Relaxed structures from a DFT study of an O vacancy in a stack of monoclinic ZrO2(010) between TiN(001) electrodes with 5.5 more O per nm²

They can include metastable forms and reference structures, such as a clean host or a free molecule. Learned potentials proposed many of the starting structures, and made any amorphous part.

A periodic cell (N60O123Ti60Zr56), relaxed in r2SCAN:
299
Lattice="10.6607 0 0 3.6445 10.1684 0 0.5174 -0.2549 30.6042" pbc="T T T"
Ti 5 3.59 0
Ti 5.842 7.71 0.022
Ti 8.297 9.284 0.024
N 11.259 2.251 0.124
N 11.961 6.405 0.147
Ti 9.873 6.657 0.078
N 6.119 9.851 0.12
N 8.941 0.432 0.21
N 4.84 1.32 0.155
N 7.22 3.037 0.171
N 3.058 3.896 0.205
N 5.416 5.627 0.199
N 7.848 7.239 0.239
N 3.685 8.148 0.201
N 10.231 8.949 0.234
N 9.572 4.698 0.26
N 0.367 0.088 2.236
Ti 8.982 0.504 2.216
N 6.888 0.924 2.21
Ti 4.803 1.352 2.194
N 2.74 1.766 2.203
Ti 11.329 2.155 2.158
N 9.267 2.594 2.216
Ti 7.213 3.022 2.23
N 5.124 3.472 2.178
Ti 3.042 3.834 2.239
N 11.66 4.292 2.178
N 7.504 5.143 2.232
N 3.372 6.03 2.19
N 9.906 6.823 2.224
N 5.766 7.723 2.202
Ti 3.693 8.197 2.227
N 12.285 8.543 2.201
N 8.154 9.391 2.168
Ti 6.062 9.89 2.193
Ti 9.583 4.671 2.271
Ti 5.429 5.586 2.268
Ti 11.976 6.419 2.259
Ti 7.842 7.251 2.283
Ti 10.231 8.985 2.274
N 4.813 1.342 4.322
Ti 2.744 1.758 4.337
N 11.344 2.186 4.329
N 7.206 3.035 4.334
Ti 5.124 3.453 4.334
N 3.06 3.882 4.335
Ti 11.668 4.28 4.313
N 5.443 5.592 4.344
Ti 3.374 6.011 4.312
N 11.971 6.417 4.342
Ti 5.755 7.724 4.33
Ti 8.143 9.406 4.288
N 6.074 9.827 4.325
Ti 0.355 0.093 4.39
N 8.955 0.501 4.36
Ti 6.894 0.923 4.367
Ti 9.28 2.599 4.367
N 9.59 4.713 4.363
Ti 7.51 5.142 4.358
Ti 9.902 6.832 4.358
N 7.828 7.274 4.364
N 3.689 8.136 4.351
Ti 12.285 8.558 4.362
N 10.213 8.966 4.355
Ti 4.799 1.3 6.437
Ti 7.228 3.027 6.436
Ti 3.049 3.885 6.441
Ti 5.428 5.625 6.426
Ti 11.997 6.4 6.428
Ti 7.81 7.318 6.439
Ti 10.174 8.984 6.443
N 0.344 0.081 6.524
Ti 8.951 0.531 6.474
N 6.883 0.92 6.498
N 2.758 1.759 6.452
Ti 11.357 2.202 6.486
N 9.284 2.604 6.538
N 5.141 3.462 6.455
N 11.666 4.301 6.518
Ti 9.598 4.684 6.453
N 7.517 5.161 6.478
N 3.375 6.012 6.498
N 9.892 6.837 6.498
N 5.749 7.718 6.497
Ti 3.695 8.11 6.454
N 12.274 8.56 6.507
N 8.134 9.394 6.454
Ti 6.083 9.824 6.469
N 4.85 1.388 8.428
N 3.127 3.835 8.438
N 5.464 5.573 8.43
N 11.96 6.482 8.416
N 6 9.828 8.444
N 11.417 2.155 8.471
N 7.21 3.037 8.512
N 9.555 4.707 8.492
N 7.854 7.301 8.544
N 10.158 8.955 8.508
N 8.928 0.536 8.633
Ti 6.875 0.955 8.648
Ti 5.143 3.482 8.55
Ti 9.918 6.769 8.615
N 3.666 8.112 8.587
Ti 0.33 0.156 8.695
Ti 7.451 5.171 8.709
Ti 12.258 8.498 8.679
Ti 5.722 7.769 8.764
Ti 9.302 2.701 8.936
Ti 11.754 4.26 8.912
Ti 3.336 6.003 8.887
Ti 2.896 1.636 9.01
Ti 8.261 9.228 9.093
O 3.698 0.384 10.332
O 2.07 5.162 10.311
O 5.08 3.394 10.53
O 10.702 3.548 10.453
O 7.438 5.04 10.549
O 10.155 6.299 10.518
O 6.06 8.113 10.53
O 10.764 0.546 10.639
O 6.803 0.849 10.603
O 4.298 6.093 10.592
O 12.001 8.592 10.58
O 2.51 2.508 10.705
O 8.565 2.543 10.922
O 8.951 8.67 10.964
Zr 8.806 0.307 11.405
Zr 3.498 4.398 11.512
Zr 9.157 4.648 11.456
Zr 6.449 2.551 11.769
Zr 11.531 2.17 11.897
Zr 10.527 7.621 11.991
Zr 5.149 7.232 12.084
Zr 7.77 9.855 12.062
O 9.06 6.241 12.793
O 4.971 1.262 12.919
O 3.592 6.077 12.95
O 10.073 1.116 12.984
O 12.001 8.901 13.025
O 2.214 0.924 13.078
O 7.533 1.171 13.105
O 2.241 3.578 13.079
O 4.941 3.684 13.116
O 7.656 3.727 13.099
O 10.339 3.669 13.067
O 4.093 8.609 13.154
O 6.653 8.558 13.16
O 6.322 6.099 13.308
O 11.61 6.339 13.31
O 9.321 8.677 13.689
Zr 3.566 2.306 14.121
Zr 8.972 2.401 14.121
Zr 7.879 7.15 14.101
Zr 13.258 7.408 14.076
Zr 11.562 4.66 14.549
Zr 10.829 9.885 14.512
Zr 6.174 4.474 14.6
Zr 5.329 9.624 14.556
O 3.378 0.609 15.309
O 8.755 0.728 15.411
O 7.801 5.654 15.436
O 2.452 5.771 15.438
O 7.443 3.137 15.708
O 2.137 3.227 15.683
O 4.783 3.157 15.674
O 10.155 3.301 15.655
O 3.889 8.306 15.682
O 6.682 8.282 15.747
O 11.773 8.386 15.695
O 10.449 5.824 15.9
O 6.024 0.441 16.04
O 0.766 0.633 15.969
O 5.19 5.684 15.978
Zr 3.535 4.614 16.747
Zr 8.888 4.584 16.791
Zr 13.359 9.7 16.767
Zr 7.919 9.807 16.845
Zr 6.192 2.298 17.214
Zr 11.539 2.317 17.196
Zr 5.321 7.379 17.202
Zr 10.764 7.315 17.274
O 9.828 1.235 17.933
O 4.421 1.273 17.922
O 3.651 6.295 17.955
O 9.014 6.28 17.951
O 9.439 8.745 18.139
O 2.298 3.703 18.26
O 4.982 3.684 18.317
O 7.627 3.669 18.255
O 10.305 3.709 18.309
O 4.128 8.785 18.325
O 6.763 8.789 18.294
O 12.146 8.753 18.271
O 1.811 1.227 18.638
O 7.125 1.197 18.627
O 6.31 6.289 18.616
O 11.679 6.269 18.651
Zr 8.861 2.304 19.387
Zr 3.501 2.355 19.427
Zr 7.999 7.381 19.364
Zr 13.384 7.397 19.418
Zr 6.231 4.596 19.834
Zr 5.38 9.687 19.839
Zr 10.721 9.668 19.806
Zr 11.564 4.569 19.85
O 3.466 0.597 20.513
O 8.776 0.578 20.512
O 2.63 5.66 20.543
O 7.957 5.667 20.51
O 9.288 8.297 20.783
O 2.126 3.197 20.937
O 4.793 3.215 20.873
O 7.459 3.205 20.942
O 10.116 3.201 20.854
O 3.959 8.292 20.88
O 6.618 8.285 20.93
O 11.948 8.276 20.918
O 0.77 0.611 21.256
O 6.144 0.581 21.256
O 5.304 5.682 21.278
O 10.615 5.672 21.263
Zr 3.585 4.598 22.032
Zr 8.899 4.586 22.018
Zr 8.055 9.667 21.988
Zr 13.384 9.684 22.008
Zr 6.196 2.31 22.444
Zr 10.681 7.387 22.43
Zr 11.509 2.324 22.457
Zr 5.362 7.393 22.465
O 4.484 1.214 23.116
O 8.939 6.325 23.12
O 9.796 1.226 23.175
O 3.634 6.31 23.155
O 2.309 3.712 23.487
O 4.987 3.693 23.548
O 7.655 3.701 23.525
O 10.307 3.723 23.523
O 4.099 8.779 23.519
O 6.779 8.766 23.47
O 9.444 8.778 23.496
O 12.101 8.786 23.457
O 1.824 1.221 23.806
O 7.153 1.254 23.872
O 6.276 6.288 23.919
O 11.635 6.302 23.858
Zr 3.526 2.297 24.599
Zr 7.978 7.363 24.619
Zr 13.31 7.371 24.611
Zr 8.885 2.333 24.666
Zr 5.317 9.719 25.037
Zr 10.679 9.705 24.987
Zr 6.278 4.559 25.121
Zr 11.607 4.623 25.099
O 3.35 0.6 25.725
O 7.935 5.706 25.818
O 8.651 0.685 25.862
O 2.622 5.683 25.867
O 10.219 3.277 26.05
O 4.837 3.125 26.077
O 2.198 3.165 26.135
O 3.854 8.299 26.05
O 9.217 8.284 26.072
O 11.896 8.375 26.082
O 6.505 8.326 26.177
O 5.892 0.535 26.342
O 11.258 0.674 26.311
O 7.527 3.225 26.294
O 10.582 5.839 26.407
O 5.206 5.603 26.464
Zr 7.908 9.64 27.23
Zr 3.629 4.406 27.314
Zr 9.098 4.675 27.3
Zr 13.323 9.673 27.264
Zr 5.127 7.332 27.547
Zr 6.212 2.111 27.581
Zr 10.6 7.651 27.62
Zr 11.578 2.251 27.658
O 4.439 1.132 28.372
O 4.218 8.93 28.462
O 10.038 3.312 28.584
O 2.071 3.786 28.633
O 12.271 8.387 28.64
O 2.094 0.809 28.67
O 7.449 0.962 28.691
O 10.214 0.978 28.698
O 5.266 3.52 28.699
O 3.906 5.994 28.669
O 9.158 8.785 28.663
O 7.77 4.824 28.77
O 10.143 6.158 28.816
O 6.591 7.624 28.796
Ti 0.762 -0.112 29.986
Ti 3.353 1.235 30.07
Ti 9.805 2.397 30.274
Ti 7.4 0.767 30.495
Ti 7.96 4.887 30.54
Ti 12.301 4.018 30.559
Ti 3.894 5.899 30.598
Ti 12.686 8.303 30.588

A periodic cell (N60O123Ti60Zr56, net moment 1 μB), relaxed in r2SCAN:
299
Lattice="10.6607 0 0 3.6445 10.1684 0 0.5174 -0.2549 30.6042" pbc="T T T"
Ti 5.841 7.707 0.018
Ti 8.297 9.279 0.007
N 11.257 2.254 0.122
N 11.963 6.404 0.147
Ti 9.875 6.656 0.069
N 6.123 9.849 0.117
N 8.94 0.426 0.206
N 4.841 1.318 0.155
N 7.219 3.038 0.169
N 3.058 3.896 0.204
N 5.415 5.626 0.199
N 7.849 7.239 0.238
N 3.685 8.143 0.201
N 10.232 8.948 0.233
N 9.574 4.697 0.257
N 0.368 0.086 2.233
Ti 8.982 0.501 2.211
N 6.888 0.923 2.207
Ti 4.803 1.351 2.19
N 2.741 1.766 2.204
Ti 11.33 2.154 2.151
N 9.268 2.592 2.21
Ti 7.212 3.022 2.227
N 5.124 3.47 2.178
Ti 3.043 3.834 2.235
N 11.661 4.292 2.178
N 7.505 5.144 2.231
N 3.373 6.027 2.191
N 9.907 6.823 2.223
N 5.767 7.722 2.202
Ti 3.692 8.195 2.224
N 12.285 8.541 2.202
N 8.155 9.39 2.169
Ti 6.062 9.888 2.187
Ti 9.586 4.672 2.267
Ti 5.429 5.585 2.267
Ti 11.978 6.418 2.257
Ti 7.842 7.252 2.28
Ti 10.233 8.982 2.272
N 4.814 1.342 4.323
Ti 2.745 1.755 4.337
N 11.345 2.185 4.327
N 7.207 3.035 4.333
Ti 5.125 3.453 4.335
N 3.062 3.881 4.335
Ti 11.67 4.278 4.312
N 5.445 5.591 4.344
Ti 3.375 6.012 4.313
N 11.972 6.416 4.341
Ti 5.756 7.725 4.328
Ti 8.144 9.406 4.291
N 6.074 9.826 4.326
Ti 0.357 0.093 4.386
N 8.955 0.501 4.357
Ti 6.893 0.923 4.36
Ti 9.282 2.598 4.355
N 9.592 4.712 4.359
Ti 7.512 5.141 4.356
Ti 9.903 6.831 4.355
N 7.83 7.273 4.363
N 3.69 8.136 4.351
Ti 12.286 8.557 4.363
N 10.214 8.965 4.353
Ti 4.802 1.302 6.445
Ti 7.233 3.026 6.434
Ti 3.051 3.885 6.447
Ti 9.602 4.68 6.449
Ti 5.431 5.624 6.429
Ti 11.997 6.397 6.429
Ti 7.813 7.315 6.442
Ti 10.177 8.985 6.444
N 8.136 9.394 6.45
N 0.343 0.082 6.521
Ti 8.95 0.537 6.472
N 6.885 0.922 6.496
N 2.757 1.76 6.451
Ti 11.353 2.204 6.491
N 9.286 2.603 6.509
N 5.144 3.464 6.456
N 11.668 4.3 6.509
N 7.52 5.159 6.475
N 3.378 6.012 6.494
N 9.896 6.833 6.497
N 5.751 7.718 6.497
Ti 3.697 8.111 6.456
N 12.276 8.559 6.506
Ti 6.085 9.823 6.48
N 4.854 1.402 8.426
N 3.129 3.846 8.44
N 5.469 5.574 8.432
N 11.963 6.474 8.422
N 5.985 9.833 8.447
N 11.403 2.163 8.475
N 7.218 3.034 8.515
N 9.566 4.694 8.482
N 7.86 7.29 8.535
N 10.17 8.949 8.496
N 8.926 0.549 8.62
Ti 5.147 3.484 8.565
Ti 9.928 6.747 8.634
N 3.668 8.113 8.587
Ti 0.323 0.154 8.715
Ti 6.886 0.971 8.67
Ti 7.459 5.166 8.72
Ti 12.252 8.498 8.683
Ti 5.719 7.76 8.784
Ti 11.759 4.258 8.941
Ti 3.343 6.005 8.907
Ti 2.903 1.624 9.027
Ti 9.321 2.702 9.014
Ti 8.279 9.203 9.1
O 3.707 0.382 10.324
O 2.079 5.163 10.328
O 5.088 3.396 10.531
O 10.681 3.556 10.465
O 10.145 6.282 10.522
O 6.079 8.111 10.531
O 10.75 0.549 10.635
O 6.799 0.842 10.605
O 7.453 5.056 10.551
O 4.311 6.102 10.594
O 12.002 8.594 10.574
O 2.492 2.509 10.688
O 8.561 2.539 10.935
O 8.943 8.648 10.871
Zr 8.799 0.299 11.447
Zr 3.518 4.406 11.534
Zr 9.147 4.657 11.518
Zr 6.432 2.541 11.818
Zr 11.542 2.167 11.932
Zr 10.552 7.62 11.991
Zr 5.2 7.219 12.113
Zr 7.817 9.832 12.05
O 9.078 6.263 12.832
O 4.95 1.292 12.878
O 3.629 6.072 12.947
O 10.07 1.11 12.987
O 12.033 8.896 13.026
O 2.202 0.938 13.085
O 7.516 1.154 13.126
O 2.257 3.577 13.073
O 4.97 3.701 13.117
O 7.668 3.728 13.1
O 10.345 3.655 13.084
O 4.126 8.597 13.147
O 6.697 8.577 13.168
O 11.627 6.338 13.3
O 6.365 6.144 13.373
O 9.353 8.754 13.469
Zr 3.58 2.304 14.136
Zr 8.96 2.384 14.15
Zr 13.28 7.407 14.074
Zr 7.955 7.234 14.184
Zr 6.201 4.51 14.622
Zr 11.566 4.658 14.567
Zr 5.331 9.63 14.563
Zr 10.806 9.833 14.561
O 3.421 0.582 15.281
O 8.761 0.704 15.403
O 7.832 5.66 15.444
O 2.482 5.752 15.405
O 7.456 3.148 15.716
O 2.139 3.216 15.68
O 4.785 3.173 15.669
O 10.157 3.281 15.662
O 3.872 8.307 15.676
O 6.596 8.289 15.74
O 11.794 8.364 15.685
O 10.487 5.787 15.938
O 6.054 0.524 16.024
O 0.778 0.632 15.975
O 5.205 5.683 16.009
Zr 3.536 4.609 16.75
Zr 8.892 4.582 16.803
Zr 7.96 9.708 16.794
Zr 13.362 9.695 16.771
Zr 6.181 2.286 17.222
Zr 11.538 2.316 17.199
Zr 5.31 7.381 17.215
Zr 10.698 7.366 17.251
O 4.452 1.231 17.924
O 9.829 1.236 17.931
O 3.62 6.302 17.942
O 8.978 6.297 17.948
O 2.293 3.697 18.253
O 4.967 3.686 18.317
O 7.623 3.677 18.27
O 10.302 3.707 18.317
O 4.112 8.789 18.326
O 6.762 8.774 18.281
O 9.441 8.776 18.257
O 12.125 8.768 18.257
O 1.809 1.222 18.644
O 7.134 1.205 18.646
O 6.283 6.296 18.649
O 11.63 6.295 18.659
Zr 3.514 2.321 19.392
Zr 8.86 2.301 19.387
Zr 7.994 7.384 19.381
Zr 13.352 7.398 19.4
Zr 6.228 4.587 19.829
Zr 11.562 4.581 19.837
Zr 5.377 9.68 19.834
Zr 10.707 9.668 19.818
O 3.462 0.585 20.52
O 8.783 0.58 20.52
O 2.626 5.663 20.53
O 7.954 5.661 20.52
O 9.274 8.283 20.838
O 2.127 3.198 20.933
O 4.792 3.201 20.868
O 10.116 3.201 20.859
O 3.947 8.285 20.875
O 6.605 8.28 20.936
O 11.937 8.277 20.922
O 7.459 3.2 20.953
O 0.773 0.602 21.26
O 6.135 0.578 21.272
O 5.299 5.667 21.289
O 10.616 5.666 21.279
Zr 3.576 4.587 22.009
Zr 8.897 4.583 22.014
Zr 8.043 9.664 21.993
Zr 13.38 9.679 21.997
Zr 6.19 2.311 22.44
Zr 11.509 2.326 22.44
Zr 10.668 7.388 22.428
Zr 5.348 7.384 22.457
O 4.482 1.21 23.129
O 3.62 6.302 23.149
O 8.933 6.317 23.132
O 9.796 1.222 23.177
O 2.304 3.711 23.486
O 4.98 3.69 23.549
O 7.652 3.7 23.534
O 10.306 3.716 23.527
O 4.092 8.77 23.52
O 6.768 8.761 23.477
O 9.434 8.774 23.516
O 12.094 8.784 23.459
O 1.821 1.22 23.806
O 7.151 1.253 23.876
O 6.266 6.287 23.924
O 11.627 6.303 23.869
Zr 3.521 2.296 24.588
Zr 7.972 7.36 24.614
Zr 13.306 7.367 24.597
Zr 8.886 2.326 24.652
Zr 5.313 9.717 25.026
Zr 10.676 9.704 24.981
Zr 6.273 4.556 25.111
Zr 11.6 4.618 25.088
O 3.342 0.601 25.729
O 7.925 5.707 25.824
O 8.645 0.687 25.869
O 2.618 5.679 25.871
O 3.847 8.296 26.049
O 4.831 3.125 26.08
O 2.19 3.164 26.135
O 10.214 3.273 26.052
O 9.207 8.282 26.081
O 11.891 8.374 26.085
O 6.497 8.328 26.182
O 5.885 0.533 26.341
O 11.251 0.669 26.311
O 7.523 3.227 26.3
O 10.573 5.834 26.407
O 5.2 5.6 26.467
Zr 7.901 9.644 27.221
Zr 3.616 4.412 27.294
Zr 9.086 4.669 27.286
Zr 13.319 9.67 27.251
Zr 5.123 7.331 27.536
Zr 6.212 2.11 27.569
Zr 11.568 2.251 27.646
Zr 10.592 7.645 27.607
O 4.435 1.132 28.375
O 4.211 8.925 28.464
O 10.034 3.311 28.583
O 2.066 3.786 28.633
O 12.264 8.385 28.641
O 2.09 0.808 28.669
O 7.444 0.962 28.692
O 10.213 0.977 28.698
O 5.276 3.515 28.706
O 3.901 5.991 28.67
O 9.153 8.786 28.667
O 7.772 4.828 28.771
O 10.146 6.158 28.819
O 6.582 7.614 28.798
Ti 0.762 -0.113 29.973
Ti 3.356 1.234 30.06
Ti 9.804 2.397 30.267
Ti 7.397 0.767 30.492
Ti 12.302 4.015 30.541
Ti 7.963 4.886 30.536
Ti 5.521 3.337 30.59
Ti 3.892 5.898 30.587
Ti 12.683 8.303 30.567

A periodic cell (N60O123Ti60Zr56), relaxed in HSE06:
299
Lattice="10.6607 0 0 3.6445 10.1684 0 0.5174 -0.2549 30.6042" pbc="T T T"
Ti 4.983 3.644 0.004
Ti 5.817 7.691 0.05
Ti 9.867 6.654 0.083
N 6.156 9.85 0.116
N 8.921 0.415 0.208
N 4.849 1.318 0.175
N 11.168 2.312 0.152
N 7.201 3.055 0.194
N 3.042 3.921 0.221
N 5.392 5.635 0.211
N 11.952 6.409 0.165
N 3.667 8.143 0.222
N 10.222 8.941 0.242
N 9.546 4.707 0.27
N 7.846 7.244 0.252
N 0.362 0.088 2.24
Ti 8.952 0.511 2.209
N 6.868 0.939 2.206
Ti 4.808 1.353 2.192
N 2.728 1.767 2.213
Ti 11.284 2.16 2.15
N 9.239 2.61 2.22
N 5.104 3.481 2.184
N 11.644 4.306 2.176
N 7.487 5.158 2.243
N 3.355 6.044 2.193
N 9.899 6.825 2.23
N 5.746 7.735 2.208
Ti 3.675 8.236 2.22
N 12.277 8.546 2.205
N 8.136 9.395 2.171
Ti 6.065 9.919 2.195
Ti 7.213 3.026 2.254
Ti 2.996 3.811 2.26
Ti 9.6 4.675 2.3
Ti 5.382 5.594 2.305
Ti 11.975 6.428 2.282
Ti 7.837 7.259 2.316
Ti 10.213 8.993 2.299
N 8.937 0.507 4.345
N 4.794 1.349 4.327
Ti 2.721 1.757 4.343
N 11.334 2.188 4.321
N 7.182 3.048 4.333
Ti 5.095 3.481 4.328
N 3.052 3.884 4.335
Ti 11.669 4.263 4.314
Ti 7.476 5.165 4.347
Ti 3.381 6.017 4.307
N 11.953 6.42 4.34
Ti 9.874 6.851 4.349
Ti 5.761 7.719 4.319
Ti 8.154 9.394 4.295
N 6.056 9.831 4.331
Ti 0.316 0.111 4.382
Ti 6.893 0.921 4.359
Ti 9.267 2.588 4.356
N 9.573 4.72 4.355
N 5.433 5.602 4.356
N 7.817 7.28 4.375
N 3.674 8.144 4.352
Ti 12.252 8.583 4.361
N 10.201 8.97 4.361
Ti 8.911 0.552 6.444
N 2.741 1.763 6.424
Ti 7.23 3.04 6.403
N 5.133 3.48 6.444
Ti 3.019 3.884 6.422
Ti 9.617 4.683 6.405
Ti 5.395 5.645 6.408
Ti 12 6.392 6.401
Ti 7.806 7.317 6.432
Ti 3.684 8.11 6.447
Ti 10.149 8.979 6.43
N 0.313 0.094 6.493
N 6.862 0.936 6.501
Ti 4.794 1.305 6.462
Ti 11.316 2.217 6.463
N 9.262 2.61 6.49
N 11.656 4.3 6.502
N 7.512 5.155 6.464
N 3.363 6.023 6.483
N 9.896 6.822 6.486
N 5.729 7.733 6.504
N 12.27 8.559 6.5
N 8.116 9.404 6.457
Ti 6.087 9.827 6.5
N 4.838 1.483 8.401
N 3.118 3.846 8.412
N 5.448 5.595 8.426
N 11.962 6.457 8.42
N 5.883 9.882 8.434
N 11.36 2.173 8.453
N 7.201 3.044 8.502
N 9.578 4.687 8.456
N 7.878 7.259 8.52
N 10.185 8.915 8.475
N 8.893 0.576 8.578
Ti 5.114 3.516 8.565
Ti 9.966 6.644 8.647
N 3.648 8.107 8.561
Ti 0.277 0.211 8.712
Ti 6.903 1.047 8.675
Ti 7.455 5.152 8.711
Ti 12.242 8.479 8.679
Ti 5.648 7.737 8.783
Ti 11.759 4.217 8.94
Ti 3.329 5.98 8.913
Ti 2.928 1.559 9.046
Ti 9.305 2.716 9.032
Ti 8.367 9.066 9.101
O 3.781 0.278 10.239
O 2.102 5.085 10.318
O 5.08 3.426 10.53
O 10.655 3.546 10.463
O 7.499 5.066 10.516
O 10.172 6.238 10.521
O 6.052 8.087 10.494
O 10.693 0.561 10.606
O 6.773 0.854 10.578
O 4.275 6.135 10.599
O 12.002 8.61 10.551
O 2.463 2.394 10.652
O 8.975 8.569 10.819
O 8.53 2.543 10.928
Zr 8.755 0.305 11.48
Zr 3.547 4.444 11.574
Zr 9.145 4.643 11.56
Zr 11.533 2.15 11.945
Zr 6.412 2.533 11.852
Zr 10.6 7.578 11.998
Zr 7.889 9.798 12.003
Zr 5.229 7.228 12.132
O 4.886 1.31 12.807
O 9.111 6.272 12.84
O 10.026 1.118 12.952
O 2.278 3.571 13.05
O 3.672 6.079 12.95
O 12.046 8.871 13.031
O 2.141 0.972 13.144
O 7.471 1.136 13.129
O 10.351 3.631 13.099
O 4.998 3.7 13.127
O 7.672 3.716 13.096
O 6.746 8.61 13.144
O 4.169 8.581 13.177
O 11.666 6.323 13.307
O 9.394 8.778 13.33
O 6.386 6.183 13.4
Zr 13.308 7.406 14.094
Zr 3.584 2.301 14.15
Zr 8.928 2.346 14.173
Zr 8.027 7.302 14.221
Zr 6.23 4.553 14.631
Zr 11.58 4.641 14.579
Zr 5.369 9.633 14.587
Zr 10.757 9.729 14.636
O 3.452 0.577 15.275
O 8.749 0.663 15.396
O 2.523 5.726 15.378
O 7.892 5.664 15.414
O 2.143 3.214 15.675
O 4.787 3.206 15.665
O 7.466 3.181 15.724
O 10.154 3.258 15.662
O 3.905 8.313 15.688
O 6.614 8.293 15.738
O 11.868 8.327 15.695
O 0.788 0.629 15.981
O 6.075 0.616 16.003
O 5.242 5.688 16.038
O 10.546 5.739 15.98
Zr 3.557 4.617 16.753
Zr 8.912 4.588 16.798
Zr 8.033 9.671 16.759
Zr 13.386 9.697 16.769
Zr 6.187 2.295 17.231
Zr 11.547 2.312 17.201
Zr 5.331 7.387 17.225
Zr 10.678 7.395 17.215
O 4.502 1.228 17.942
O 9.851 1.233 17.935
O 3.634 6.311 17.937
O 8.984 6.301 17.946
O 2.313 3.687 18.245
O 12.133 8.771 18.25
O 4.98 3.696 18.327
O 7.647 3.679 18.28
O 10.322 3.694 18.32
O 4.129 8.782 18.334
O 6.787 8.76 18.274
O 9.458 8.78 18.296
O 1.834 1.221 18.642
O 7.166 1.213 18.65
O 6.296 6.302 18.669
O 11.632 6.311 18.676
Zr 3.536 2.304 19.371
Zr 8.873 2.297 19.378
Zr 8.009 7.382 19.374
Zr 13.346 7.393 19.383
Zr 6.243 4.593 19.83
Zr 11.577 4.598 19.822
Zr 5.398 9.68 19.824
Zr 10.72 9.676 19.816
O 3.463 0.587 20.53
O 8.79 0.585 20.529
O 2.633 5.669 20.532
O 7.958 5.664 20.532
O 2.132 3.213 20.933
O 4.798 3.207 20.872
O 10.121 3.21 20.861
O 3.95 8.29 20.875
O 6.61 8.292 20.943
O 9.279 8.288 20.854
O 11.941 8.292 20.925
O 7.464 3.21 20.963
O 0.779 0.599 21.254
O 6.131 0.581 21.27
O 5.3 5.663 21.295
O 10.62 5.662 21.284
Zr 3.582 4.586 21.991
Zr 8.908 4.579 22
Zr 8.055 9.668 21.985
Zr 13.398 9.681 21.98
Zr 6.192 2.308 22.433
Zr 11.521 2.323 22.423
Zr 5.352 7.381 22.445
Zr 10.677 7.383 22.413
O 4.498 1.207 23.139
O 8.956 6.305 23.138
O 9.819 1.218 23.174
O 3.635 6.295 23.152
O 2.316 3.702 23.486
O 7.663 3.691 23.542
O 10.32 3.7 23.527
O 6.789 8.743 23.484
O 4.113 8.76 23.523
O 9.456 8.762 23.513
O 12.117 8.77 23.458
O 4.991 3.676 23.558
O 1.833 1.219 23.805
O 7.174 1.244 23.862
O 6.282 6.284 23.923
O 11.638 6.304 23.877
Zr 3.52 2.295 24.575
Zr 8.893 2.314 24.625
Zr 7.989 7.338 24.588
Zr 13.319 7.357 24.581
Zr 5.335 9.717 25.019
Zr 10.708 9.696 24.957
Zr 6.271 4.562 25.106
Zr 11.592 4.616 25.079
O 3.351 0.603 25.725
O 7.919 5.703 25.825
O 8.662 0.68 25.855
O 2.607 5.676 25.871
O 10.193 3.272 26.047
O 3.86 8.288 26.046
O 4.806 3.137 26.092
O 2.172 3.175 26.14
O 9.237 8.267 26.063
O 11.906 8.375 26.089
O 6.514 8.339 26.209
O 5.911 0.529 26.326
O 11.274 0.655 26.318
O 7.501 3.234 26.317
O 10.563 5.811 26.426
O 5.196 5.599 26.475
Zr 7.962 9.623 27.154
Zr 13.339 9.658 27.218
Zr 3.592 4.435 27.284
Zr 9.065 4.654 27.275
Zr 5.126 7.325 27.542
Zr 6.178 2.12 27.556
Zr 11.557 2.257 27.638
Zr 10.609 7.628 27.603
O 4.428 1.06 28.38
O 4.214 8.936 28.47
O 10.043 3.323 28.587
O 2.058 3.794 28.642
O 12.259 8.406 28.645
O 2.041 0.883 28.735
O 7.392 1.022 28.726
O 10.189 0.969 28.672
O 5.255 3.481 28.732
O 3.898 5.993 28.676
O 9.145 8.745 28.657
O 7.81 4.837 28.805
O 10.19 6.178 28.85
O 6.534 7.563 28.845
Ti 0.689 -0.058 29.913
Ti 3.419 1.165 30.049
Ti 9.791 2.518 30.294
Ti 7.375 0.823 30.503
Ti 12.325 4.022 30.532
Ti 7.937 4.919 30.566
Ti 3.879 5.916 30.6
Ti 12.646 8.313 30.569
Ti 8.82 8.958 30.598
